Relaxed surfaces of Hf6In2N (Fm-3m)

Miller indices refer to the conventional cell with roughly a = 8.9 Å. A slab's termination, or an adsorbate's site, needn't be the most stable one. Unless it was free, the lattice is the bulk crystal's, which may come from another functional.

A (111) slab (18 Hf, 6 In and 3 N atoms), relaxed in r2SCAN:
27
Lattice="6.282 0 0 -3.141 5.4403 0 0 0 27.8772" pbc="T T F"
In 0 0 7.344
Hf -1.535 2.74 7.536
Hf 1.535 2.74 7.536
Hf 0 5.4 7.536
N 0 3.627 8.828
Hf 0 1.764 10.114
In 3.141 1.813 10.062
Hf -1.614 4.559 10.114
Hf 1.614 4.559 10.114
Hf 1.539 0.889 12.63
Hf 4.743 0.889 12.63
Hf 3.141 3.663 12.63
In 0 3.627 12.657
N 3.141 1.813 13.939
In 0 0 15.22
Hf -1.539 2.738 15.248
Hf 1.539 2.738 15.248
Hf 0 5.404 15.248
In 3.141 1.813 17.815
Hf 0 1.863 17.763
Hf -1.527 4.509 17.763
Hf 1.527 4.509 17.763
N 0 0 19.05
Hf 1.535 0.886 20.341
Hf 4.747 0.886 20.341
Hf 3.141 3.667 20.341
In 0 3.627 20.533

A (100) slab (18 Hf, 6 In and 3 N atoms), relaxed in r2SCAN with the first 9 atoms held:
27
Lattice="6.282 0 0 0 6.282 0 0 0 26.152" pbc="T T F"
Hf 3.141 3.141 11.942
Hf 0 0 12.036
In 3.141 0 11.989
In 0 3.141 11.989
Hf 1.537 1.537 14.21
Hf 4.745 1.537 14.21
N 3.141 3.141 14.21
Hf 1.537 4.745 14.21
Hf 4.745 4.745 14.21
In 3.141 0 7.561
In 0 3.141 7.561
Hf 3.141 3.141 7.598
Hf 0 0 7.693
Hf 1.626 1.626 9.74
Hf 4.656 1.626 9.74
Hf 1.626 4.656 9.74
Hf 4.656 4.656 9.74
N 0 0 9.787
Hf 0 0 16.412
In 3.141 0 16.452
In 0 3.141 16.452
Hf 3.141 3.141 16.478
Hf 1.55 1.55 18.611
Hf 4.732 1.55 18.611
Hf 1.55 4.732 18.611
Hf 4.732 4.732 18.611
N 0 0 18.859

A (111) slab (36 Hf, 12 In and 6 N atoms), relaxed in r2SCAN:
54
Lattice="6.282 0 0 0 10.8807 0 0 0 30.3876" pbc="T T F"
N 0 10.871 7.998
Hf 1.598 0.964 8.765
Hf 4.684 0.964 8.765
In 0 3.648 8.792
Hf 3.141 3.673 8.839
Hf 0 9 8.778
In 3.141 9.063 8.816
Hf 1.55 6.326 8.864
Hf 4.732 6.326 8.864
Hf 3.141 0.041 11.327
Hf 1.613 2.71 11.315
Hf 4.669 2.71 11.315
Hf 0 5.488 11.327
Hf 1.532 8.129 11.331
Hf 4.75 8.129 11.331
In 0 10.878 11.343
In 3.141 5.448 11.37
N 0 3.62 12.614
N 3.141 9.075 12.608
Hf 0 1.77 13.935
In 3.141 1.81 13.908
Hf 1.598 4.553 13.941
Hf 4.683 4.553 13.941
Hf 3.141 7.228 13.946
In 0 7.257 13.917
Hf 1.535 9.991 13.941
Hf 4.747 9.991 13.941
Hf 1.535 0.89 16.447
Hf 4.747 0.89 16.447
Hf 3.141 3.652 16.442
Hf 1.598 6.327 16.447
Hf 4.683 6.327 16.447
In 0 3.624 16.47
Hf 0 9.111 16.452
In 3.141 9.07 16.48
N 3.141 1.806 17.78
N 0 7.261 17.774
In 0 0.003 19.045
In 3.141 5.432 19.018
Hf 1.532 2.752 19.056
Hf 4.75 2.752 19.056
Hf 0 5.393 19.06
Hf 1.613 8.17 19.073
Hf 4.669 8.17 19.073
Hf 3.141 10.84 19.061
Hf 1.55 4.554 21.523
Hf 4.732 4.554 21.523
Hf 3.141 7.207 21.549
In 3.141 1.818 21.571
Hf 0 1.881 21.61
In 0 7.233 21.595
Hf 1.598 9.917 21.622
Hf 4.684 9.917 21.622
N 0 0.01 22.389

A (211) slab (36 Hf, 12 In and 6 N atoms), relaxed in r2SCAN:
54
Lattice="6.282 0 0 0 15.3876 0 0 0 25.919" pbc="T T F"
Hf 1.553 3.768 7.793
Hf 4.729 3.768 7.793
In 0 1.216 8.324
Hf 3.141 1.169 8.454
N 0 5.097 8.476
In 0 8.875 8.473
Hf 3.141 8.982 8.527
Hf 1.604 6.384 9.34
Hf 4.677 6.384 9.34
Hf 1.586 14.126 9.286
Hf 4.696 14.126 9.286
Hf 0 11.485 10.14
In 3.141 11.542 10.111
In 3.141 3.798 10.347
N 3.141 15.36 10.253
Hf 0 3.734 10.408
Hf 1.617 8.9 11.089
Hf 4.665 8.9 11.089
Hf 1.545 1.274 11.22
Hf 4.737 1.274 11.22
N 0 10.267 11.924
In 0 14.094 11.973
In 0 6.375 12.057
Hf 3.141 6.394 12.094
Hf 3.141 14.057 12.082
Hf 1.585 11.589 12.886
Hf 4.697 11.589 12.886
Hf 1.556 3.799 13.033
Hf 4.725 3.799 13.033
Hf 0 1.331 13.837
Hf 0 8.994 13.825
In 3.141 1.294 13.946
In 3.141 9.012 13.862
N 3.141 5.12 13.995
Hf 1.596 14.114 14.699
Hf 4.686 14.114 14.699
Hf 1.524 6.488 14.83
Hf 4.758 6.488 14.83
Hf 3.141 11.653 15.511
In 0 11.589 15.572
N 0 0.028 15.666
In 0 3.846 15.808
Hf 3.141 3.903 15.779
Hf 1.555 1.262 16.633
Hf 4.727 1.262 16.633
Hf 1.537 9.003 16.579
Hf 4.745 9.003 16.579
Hf 0 6.406 17.392
In 3.141 6.513 17.446
N 3.141 10.291 17.443
Hf 0 14.219 17.465
In 3.141 14.172 17.595
Hf 1.588 11.62 18.126
Hf 4.694 11.62 18.126

A (221) slab (42 Hf, 14 In and 7 N atoms), relaxed in r2SCAN:
63
Lattice="6.282 0 0 0 18.8459 0 0 0 25.396" pbc="T T F"
Hf 0 1.945 7.564
In 3.141 2.178 7.568
Hf 1.581 4.652 8.352
Hf 4.701 4.652 8.352
Hf 1.54 14.215 8.401
Hf 4.742 14.215 8.401
N 0 0.141 8.486
In 0 7.359 8.76
Hf 3.141 7.272 9.004
In 3.141 16.789 8.996
Hf 0 16.871 8.955
Hf 1.518 9.999 9.651
Hf 4.764 9.999 9.651
Hf 1.646 0.577 9.811
Hf 4.636 0.577 9.811
N 3.141 5.235 9.771
In 3.141 12.583 10.411
Hf 0 12.667 10.436
In 0 3.129 10.52
Hf 3.141 3.133 10.648
N 0 10.451 11.118
Hf 1.526 15.248 11.174
Hf 4.756 15.248 11.174
Hf 1.523 5.752 11.277
Hf 4.759 5.752 11.277
In 3.141 8.38 11.841
Hf 0 8.315 11.909
In 0 17.83 11.977
Hf 3.141 17.85 11.982
Hf 1.603 11.006 12.631
Hf 4.679 11.006 12.631
N 3.141 15.705 12.698
Hf 1.603 1.558 12.765
Hf 4.679 1.558 12.765
In 0 13.579 13.419
Hf 3.141 13.56 13.414
Hf 0 4.249 13.487
In 3.141 4.184 13.555
Hf 1.523 6.812 14.119
Hf 4.759 6.812 14.119
Hf 1.526 16.162 14.222
Hf 4.756 16.162 14.222
N 0 2.113 14.278
Hf 3.141 9.431 14.748
In 0 9.435 14.876
Hf 0 18.742 14.96
In 3.141 18.827 14.984
N 3.141 7.329 15.625
Hf 1.646 11.986 15.584
Hf 4.636 11.986 15.584
Hf 1.518 2.565 15.745
Hf 4.764 2.565 15.745
Hf 3.141 5.292 16.392
Hf 0 14.539 16.441
In 3.141 14.621 16.4
In 0 5.205 16.636
N 0 12.423 16.91
Hf 1.581 7.912 17.044
Hf 4.701 7.912 17.044
Hf 1.54 17.195 16.995
Hf 4.742 17.195 16.995
In 3.141 10.386 17.828
Hf 0 10.618 17.832

A (211) slab (36 Hf, 12 In and 6 N atoms), relaxed in r2SCAN with the first 27 atoms held:
54
Lattice="6.282 0 0 0 15.3876 0 0 0 26.8449" pbc="T T F"
Hf 0 6.439 11.127
In 3.141 6.411 11.165
N 3.141 10.258 11.165
Hf 0 14.078 11.204
In 3.141 14.105 11.165
Hf 1.604 3.82 12.053
Hf 4.678 3.82 12.053
Hf 1.537 11.568 12.091
Hf 4.745 11.568 12.091
Hf 3.141 1.309 12.94
In 0 1.282 12.979
N 0 5.129 12.979
Hf 3.141 8.949 13.017
In 0 8.976 12.979
Hf 1.604 6.439 13.905
Hf 4.678 6.439 13.905
Hf 1.537 14.078 13.866
Hf 4.745 14.078 13.866
N 3.141 0 14.792
Hf 0 3.82 14.83
In 3.141 3.847 14.792
In 3.141 11.541 14.792
Hf 0 11.568 14.754
Hf 1.537 1.309 15.718
Hf 4.745 1.309 15.718
Hf 1.604 8.949 15.68
Hf 4.678 8.949 15.68
In 3.141 1.151 7.593
Hf 0 1.232 7.72
Hf 1.521 14.099 8.452
Hf 4.761 14.099 8.452
In 0 11.475 9.168
N 0 -0.002 9.421
In 0 3.848 9.377
Hf 3.141 3.825 9.43
Hf 3.141 11.521 9.38
Hf 1.59 9.027 10.224
Hf 4.692 9.027 10.224
Hf 1.626 1.357 10.285
Hf 4.656 1.357 10.285
Hf 3.141 6.434 16.537
In 0 6.445 16.563
N 0 10.26 16.603
Hf 3.141 14.171 16.576
In 0 14.193 16.788
Hf 1.584 3.921 17.466
Hf 4.698 3.921 17.466
Hf 1.548 11.553 17.475
Hf 4.734 11.553 17.475
Hf 0 9.109 18.431
In 3.141 9.041 18.542
N 3.141 5.059 18.553
Hf 1.581 6.455 19.105
Hf 4.701 6.455 19.105

A (511) slab (72 Hf, 24 In and 12 N atoms), relaxed in r2SCAN:
108
Lattice="12.5639 0 0 -3.141 16.321 0 0 0 25.2584" pbc="T T F"
N 0.002 0.673 7.794
Hf 10.884 1.748 7.987
Hf 1.677 1.755 7.992
In 0.003 9.722 8.015
In 6.279 9.681 8.013
Hf 3.145 9.842 8.035
Hf 9.419 9.838 8.03
Hf 4.803 1.631 8.107
Hf 7.761 1.625 8.105
In 3.141 12.707 8.798
In 9.421 12.683 8.797
Hf 4.729 4.528 8.854
Hf 7.835 4.523 8.852
Hf 1.558 4.634 8.925
Hf 11.009 4.627 8.922
Hf -0.001 12.703 8.884
Hf 6.28 12.666 8.876
N 0.002 6.139 9.168
N 6.281 6.052 9.157
Hf 9.422 15.68 9.407
In -0.015 15.807 9.524
In 6.296 15.789 9.515
Hf 4.686 7.54 9.571
Hf 7.881 7.532 9.564
Hf 1.605 7.605 9.601
Hf 10.959 7.597 9.594
Hf 3.139 15.73 9.573
In 0.001 2.484 10.529
Hf 3.154 2.502 10.51
Hf 9.412 2.489 10.504
Hf -1.611 10.52 10.503
Hf 1.614 10.531 10.511
Hf 4.662 10.5 10.498
Hf 7.898 10.488 10.49
In 6.282 2.465 10.578
N -0.001 12.105 10.871
N 6.282 12.076 10.863
Hf -1.59 13.713 11.287
Hf 1.595 13.717 11.279
Hf 4.689 13.698 11.274
Hf 7.864 13.693 11.28
Hf 0 5.425 11.444
Hf 6.282 5.422 11.441
In 9.414 5.444 11.383
In 3.151 5.457 11.388
Hf 1.516 0.294 12.121
Hf 4.742 0.286 12.14
Hf 7.82 0.273 12.133
Hf 11.051 0.278 12.112
In 0.002 8.432 12.202
Hf 3.144 8.414 12.222
In 6.281 8.415 12.183
Hf 9.421 8.395 12.211
N 3.119 1.823 12.633
N 9.445 1.804 12.626
Hf 6.279 11.534 13.036
Hf 0.002 11.553 13.047
Hf 1.513 3.349 13.146
Hf 7.822 3.341 13.119
Hf 11.048 3.333 13.137
Hf 4.744 3.354 13.125
In 3.142 11.533 13.076
In 9.421 11.516 13.057
Hf 3.141 14.526 13.818
Hf 9.423 14.522 13.814
In 0.009 14.504 13.875
In 6.272 14.491 13.87
Hf 4.734 6.25 13.985
Hf 7.828 6.23 13.979
Hf 11.013 6.235 13.971
Hf 1.559 6.255 13.978
N 9.424 7.843 14.387
N 3.141 7.872 14.395
In -0.001 1.143 14.729
Hf 9.41 1.125 14.748
In 6.282 1.162 14.68
Hf 7.809 9.417 14.748
Hf 3.152 1.138 14.754
Hf -1.53 9.428 14.755
Hf 4.761 9.448 14.76
Hf 1.525 9.46 14.768
In 9.438 4.141 15.734
In 3.127 4.159 15.743
Hf 6.284 4.217 15.686
Hf 7.818 12.343 15.658
Hf -1.536 12.351 15.665
Hf 1.542 12.416 15.694
Hf 4.737 12.408 15.687
Hf 0.001 4.268 15.851
N 9.421 13.809 16.091
N 3.142 13.896 16.101
Hf -1.586 15.321 16.337
Hf 7.865 15.314 16.334
Hf 9.424 7.245 16.374
Hf 3.143 7.282 16.383
Hf 1.587 15.424 16.406
Hf 4.694 15.419 16.405
In 6.282 7.241 16.461
In 0.002 7.265 16.461
Hf 4.803 2.002 17.153
Hf 7.761 1.996 17.151
Hf 0.004 10.11 17.229
Hf 6.278 10.106 17.223
In 9.42 10.226 17.243
In 3.144 10.267 17.245
Hf 1.68 1.879 17.271
Hf 10.886 1.871 17.266
N -0.002 2.953 17.464

A (511) slab (36 Hf, 12 In and 6 N atoms), relaxed in r2SCAN with the first 22 atoms held:
54
Lattice="6.282 0 0 -3.141 16.321 0 0 0 25.2674" pbc="T T F"
Hf 1.537 0.27 10.919
Hf 4.745 0.27 10.919
In 0 8.463 10.928
Hf 3.141 8.476 10.883
N 3.141 1.813 11.356
Hf 1.537 3.357 11.792
Hf 4.745 3.357 11.792
Hf 0 11.472 11.829
In 3.141 11.485 11.783
Hf 1.537 6.315 12.629
Hf 4.745 6.315 12.629
In 0 14.508 12.638
Hf 3.141 14.52 12.593
N 3.141 7.858 13.066
In 0 1.209 13.493
Hf 3.141 1.196 13.538
Hf -1.537 9.401 13.502
Hf 1.537 9.401 13.502
Hf 0 4.244 14.303
In 3.141 4.231 14.348
Hf -1.537 12.36 14.339
Hf 1.537 12.36 14.339
Hf 1.571 4.661 7.678
Hf 4.711 4.661 7.678
N 0 6.156 7.787
Hf 1.558 7.582 8.43
Hf 4.724 7.582 8.43
In 0 15.72 8.451
Hf 3.141 15.82 8.486
In 0 2.455 9.136
Hf 3.141 2.379 9.24
Hf -1.553 10.567 9.276
Hf 1.553 10.567 9.276
N 0 12.083 9.524
Hf -1.589 13.576 10.004
Hf 1.589 13.576 10.004
Hf 0 5.443 10.134
In 3.141 5.464 10.105
N 3.141 13.93 14.77
Hf 3.141 7.363 15.207
Hf -1.527 15.473 15.224
Hf 1.527 15.473 15.224
In 0 7.267 15.288
Hf 0 10.348 15.972
In 3.141 10.317 16.024
Hf 1.603 2.098 16.109
Hf 4.679 2.098 16.109
N 0 3.603 16.575
Hf 1.567 5.081 16.748
Hf 4.715 5.081 16.748
Hf 3.141 13.306 16.773
In 0 13.279 16.89
Hf 0 16.158 17.676
In 3.141 16.297 17.698

A (511) slab (36 Hf, 12 In and 6 N atoms), relaxed in r2SCAN:
54
Lattice="6.282 0 0 -3.141 16.321 0 0 0 24.4938" pbc="T T F"
In 3.141 0.478 7.632
Hf 0 0.545 7.694
Hf -1.548 8.853 7.788
Hf 1.548 8.853 7.788
N 3.141 10.312 7.869
In 0 3.544 8.369
Hf 3.141 3.58 8.422
Hf -1.573 11.715 8.555
Hf 1.573 11.715 8.555
In 3.141 6.642 9.136
Hf 0 6.477 9.176
Hf -1.597 14.716 9.161
Hf 1.597 14.716 9.161
N 0 0.01 9.676
Hf 1.624 1.563 10.099
Hf 4.658 1.563 10.099
In 0 9.683 10.214
Hf 3.141 9.676 10.241
Hf 1.632 4.47 10.885
Hf 4.65 4.47 10.885
In 3.141 12.689 11.022
Hf 0 12.767 11.013
N 0 6.012 11.284
Hf 1.591 7.557 11.779
Hf 4.691 7.557 11.779
In 0 15.726 11.795
Hf 3.141 15.704 11.793
In 0 2.409 12.699
Hf 3.141 2.43 12.7
Hf -1.591 10.577 12.715
Hf 1.591 10.577 12.715
N 0 12.122 13.21
Hf 0 5.368 13.481
In 3.141 5.446 13.472
Hf -1.632 13.664 13.609
Hf 1.632 13.664 13.609
In 0 8.451 14.28
Hf 3.141 8.458 14.253
Hf 1.517 0.251 14.395
Hf 4.765 0.251 14.395
N 3.141 1.804 14.818
Hf 1.597 3.418 15.333
Hf 4.685 3.418 15.333
Hf 0 11.657 15.318
In 3.141 11.492 15.357
Hf 1.573 6.419 15.939
Hf 4.709 6.419 15.939
In 0 14.591 16.125
Hf 3.141 14.554 16.072
N 3.141 7.823 16.625
Hf -1.548 9.282 16.706
Hf 1.548 9.282 16.706
Hf 3.141 1.268 16.8
In 0 1.335 16.862

A (311) slab (24 Hf, 8 In and 4 N atoms), relaxed in r2SCAN:
36
Lattice="6.282 0 0 -3.141 10.4174 0 0 0 24.4035" pbc="T T F"
In 0 9.388 7.56
Hf 3.141 9.529 7.609
Hf 1.573 4.283 7.73
Hf 4.709 4.283 7.73
N 0 5.689 8.176
Hf 3.141 1.777 8.799
In 0 1.904 8.769
Hf -1.61 7.099 8.848
Hf 1.61 7.099 8.848
In 3.141 4.729 10.25
Hf -1.625 9.881 10.152
Hf 1.625 9.881 10.152
Hf 0 4.682 10.318
N 3.141 0.947 10.776
Hf 1.536 2.385 11.511
Hf 4.746 2.385 11.511
In 0 7.557 11.518
Hf 3.141 7.578 11.559
Hf 0 10.416 12.845
In 0 0.019 12.885
Hf -1.536 5.191 12.892
Hf 1.536 5.191 12.892
N 3.141 6.629 13.628
Hf 0 2.895 14.086
In 3.141 2.848 14.154
Hf -1.516 8.112 14.251
Hf 1.516 8.112 14.251
Hf 1.61 0.478 15.555
Hf 4.672 0.478 15.555
In 0 5.672 15.634
Hf 3.141 5.799 15.605
N 0 1.887 16.228
Hf 1.573 3.293 16.674
Hf 4.709 3.293 16.674
Hf 0 8.465 16.795
In 3.141 8.606 16.844

A (531) slab (42 Hf, 14 In and 7 N atoms), relaxed in r2SCAN:
63
Lattice="10.8807 0 0 -1.8134 10.7285 0 0 0 26.1832" pbc="T T F"
Hf 0.983 8.509 7.745
In 3.624 9.844 8.336
Hf 4.451 4.392 8.367
Hf 9.166 9.68 8.354
N 3.821 2.509 8.805
Hf 2.794 0.603 8.919
Hf 8.207 0.315 9.032
In 1.842 5.881 8.954
Hf 7.304 5.85 9.057
In -0.01 1.779 9.641
Hf 5.634 1.797 9.748
Hf 4.535 7.259 9.722
Hf -0.879 7.221 9.762
N 8.962 5.196 10.069
Hf 8.188 3.154 10.44
Hf 2.647 3.292 10.498
In 7.28 8.549 10.494
Hf 1.769 8.652 10.518
Hf -0.064 4.586 11.115
In 5.461 4.614 11.237
Hf -0.857 9.973 11.16
Hf 4.623 9.995 11.264
N 3.667 7.937 11.561
Hf 9.042 0.631 11.944
In 3.653 0.657 11.929
Hf 2.677 5.933 11.953
Hf 8.16 6.025 12.099
Hf 0.895 2.033 12.64
Hf 6.376 1.999 12.721
In -0.003 7.343 12.736
Hf 5.505 7.353 12.76
N 0 0 13.092
Hf 3.562 3.376 13.424
In 9.07 3.385 13.447
Hf 2.691 8.729 13.462
Hf 8.172 8.695 13.544
Hf 0.908 4.703 14.084
Hf 6.391 4.796 14.231
Hf 0.026 10.098 14.239
In 5.414 10.072 14.254
N 5.4 2.792 14.622
Hf 4.444 0.734 14.92
In 3.606 6.114 14.947
Hf 9.925 0.756 15.023
Hf 9.131 6.142 15.068
Hf 7.298 2.077 15.665
In 1.787 2.179 15.689
Hf 6.42 7.437 15.685
Hf 0.879 7.574 15.743
N 0.105 5.532 16.114
Hf 9.946 3.508 16.421
Hf 3.433 8.931 16.435
Hf 4.532 3.47 16.461
In 9.077 8.949 16.543
Hf 1.763 4.879 17.126
In 7.225 4.848 17.229
Hf 0.86 10.413 17.151
Hf 6.273 10.125 17.264
N 5.246 8.219 17.378
In 5.443 0.884 17.848
Hf -0.099 1.048 17.829
Hf 4.616 6.336 17.816
Hf 8.084 2.22 18.438

A (331) slab (30 Hf, 10 In and 5 N atoms), relaxed in r2SCAN:
45
Lattice="6.282 0 0 3.141 13.6912 0 0 0 24.1931" pbc="T T F"
Hf 6.282 2.029 7.539
In 3.141 2.279 7.505
Hf 4.679 9.036 7.678
Hf 7.885 9.036 7.678
N 6.282 0.112 8.222
In 6.282 11.536 8.517
Hf 3.141 11.636 8.482
Hf 1.601 4.671 8.553
Hf 4.681 4.671 8.553
In 6.282 7.207 9.504
Hf 1.65 0.393 9.579
Hf 4.632 0.393 9.579
Hf 3.141 7.295 9.563
N 3.141 5.027 10.02
In 6.282 2.878 10.53
Hf 4.666 9.787 10.538
Hf 7.898 9.787 10.538
Hf 3.141 2.837 10.676
Hf 1.535 5.427 11.587
Hf 4.747 5.427 11.587
In 3.141 12.275 11.577
Hf 6.282 12.297 11.591
N 6.282 10.088 12.097
Hf 1.606 1.058 12.606
Hf 4.676 1.058 12.606
In 3.141 7.902 12.616
Hf 6.282 7.879 12.603
Hf 6.282 3.648 13.517
In 3.141 3.607 13.664
Hf 4.666 10.39 13.655
Hf 7.898 10.39 13.655
N 6.282 1.458 14.173
Hf 1.491 6.092 14.614
Hf 4.791 6.092 14.614
Hf 3.141 12.882 14.63
In 6.282 12.97 14.69
Hf 1.54 1.814 15.64
Hf 4.742 1.814 15.64
Hf 3.141 8.541 15.711
In 6.282 8.64 15.676
N 3.141 6.373 15.972
Hf 4.679 11.14 16.515
Hf 7.885 11.14 16.515
In 6.282 4.206 16.689
Hf 3.141 4.457 16.654

A (310) slab (48 Hf, 16 In and 8 N atoms), relaxed in r2SCAN with the first 27 atoms held:
72
Lattice="8.884 0 0 0 14.0469 0 0 0 26.2078" pbc="T T F"
Hf 0 0.717 11.625
Hf 4.442 0.688 11.714
Hf 4.442 7.681 11.655
Hf 0 7.77 11.684
In 2.221 2.809 12.372
In 6.663 2.809 12.372
Hf 2.174 9.833 12.372
N 4.442 9.833 12.372
Hf 6.71 9.833 12.372
Hf 4.442 4.931 13.03
Hf 0 4.902 13.119
Hf 0 11.895 13.059
Hf 4.442 11.984 13.089
N 0 0 13.777
Hf 2.268 0 13.777
Hf 6.616 0 13.777
In 2.221 7.023 13.777
In 6.663 7.023 13.777
Hf 0 9.145 14.434
Hf 4.442 2.063 14.464
Hf 0 2.152 14.494
Hf 4.442 9.116 14.523
Hf 2.174 4.214 15.181
N 4.442 4.214 15.181
Hf 6.71 4.214 15.181
In 2.221 11.238 15.181
In 6.663 11.238 15.181
Hf 0 2.368 7.602
In 2.196 4.27 8.23
In 6.688 4.27 8.23
Hf 2.054 11.252 8.268
Hf 6.83 11.252 8.268
N 0 11.517 8.261
Hf 4.442 6.386 8.919
Hf 0 13.571 8.9
Hf 0 6.37 9.014
Hf 4.442 13.296 8.983
N 4.442 1.342 9.474
Hf 2.238 1.441 9.521
Hf 6.646 1.441 9.521
In 2.224 8.454 9.51
In 6.66 8.454 9.51
Hf 4.442 3.521 10.166
Hf 4.442 10.468 10.23
Hf 0 3.459 10.304
Hf 0 10.457 10.313
Hf 2.32 5.646 10.939
Hf 6.564 5.646 10.939
N 0 5.621 10.969
In 2.207 12.649 10.958
In 6.677 12.649 10.958
Hf 4.442 6.404 15.816
Hf 4.442 13.346 15.825
Hf 0 13.345 15.902
Hf 0 6.319 15.992
N 0 8.446 16.61
Hf 2.236 8.438 16.63
Hf 6.648 8.438 16.63
In 2.245 1.409 16.65
In 6.639 1.409 16.65
Hf 4.442 3.539 17.19
Hf 0 10.521 17.205
Hf 0 3.491 17.273
Hf 4.442 10.492 17.292
In 2.253 5.615 17.914
In 6.631 5.615 17.914
Hf 2.165 12.609 17.896
Hf 6.72 12.609 17.896
N 4.442 12.482 18.099
Hf 4.442 7.515 18.529
Hf 4.442 0.387 18.614
Hf 0 0.591 18.564

A (310) slab (48 Hf, 16 In and 8 N atoms), relaxed in r2SCAN:
72
Lattice="8.884 0 0 0 14.0469 0 0 0 26.2672" pbc="T T F"
Hf 0 6.65 7.664
Hf 0 13.59 7.684
N 0 8.678 8.206
In 2.207 1.425 8.293
In 6.677 1.425 8.293
Hf 2.197 8.53 8.316
Hf 6.687 8.53 8.316
Hf 4.442 3.529 8.94
Hf 0 3.535 8.991
Hf 0 10.689 8.963
Hf 4.442 10.509 9.143
In 2.21 5.634 9.496
In 6.674 5.634 9.496
N 4.442 12.602 9.622
Hf 2.226 12.661 9.599
Hf 6.658 12.661 9.599
Hf 4.442 0.711 10.244
Hf 4.442 7.649 10.285
Hf 0 0.653 10.372
Hf 0 7.717 10.398
N 0 2.838 10.972
Hf 2.328 2.838 11.01
Hf 6.556 2.838 11.01
In 2.186 9.855 11.061
In 6.698 9.855 11.061
Hf 4.442 4.854 11.655
Hf 0 4.988 11.694
Hf 0 11.985 11.737
Hf 4.442 11.904 11.855
Hf 2.199 7.026 12.374
N 4.442 7.019 12.402
Hf 6.685 7.026 12.374
In 2.244 14.038 12.432
In 6.64 14.038 12.432
Hf 0 2.126 13.109
Hf 0 9.075 13.146
Hf 4.442 9.186 13.122
Hf 4.442 2.088 13.158
In 2.198 4.222 13.835
In 6.686 4.222 13.835
N 0 11.242 13.865
Hf 2.243 11.235 13.893
Hf 6.641 11.235 13.893
Hf 0 6.357 14.412
Hf 4.442 6.276 14.531
Hf 4.442 13.273 14.573
Hf 0 13.407 14.612
In 2.256 8.406 15.206
In 6.628 8.406 15.206
Hf 2.114 1.376 15.257
N 4.442 1.376 15.295
Hf 6.77 1.376 15.257
Hf 4.442 3.561 15.895
Hf 4.442 10.544 15.87
Hf 0 3.503 16.023
Hf 0 10.612 15.983
N 0 5.659 16.645
Hf 2.216 5.6 16.668
Hf 6.668 5.6 16.668
In 2.232 12.627 16.771
In 6.652 12.627 16.771
Hf 0 7.752 17.124
Hf 0 0.685 17.328
Hf 4.442 0.679 17.276
Hf 4.442 7.572 17.304
In 2.235 2.789 17.974
In 6.649 2.789 17.974
Hf 2.245 9.731 17.951
Hf 6.639 9.731 17.951
N 4.442 9.583 18.061
Hf 4.442 4.671 18.583
Hf 4.442 11.611 18.603
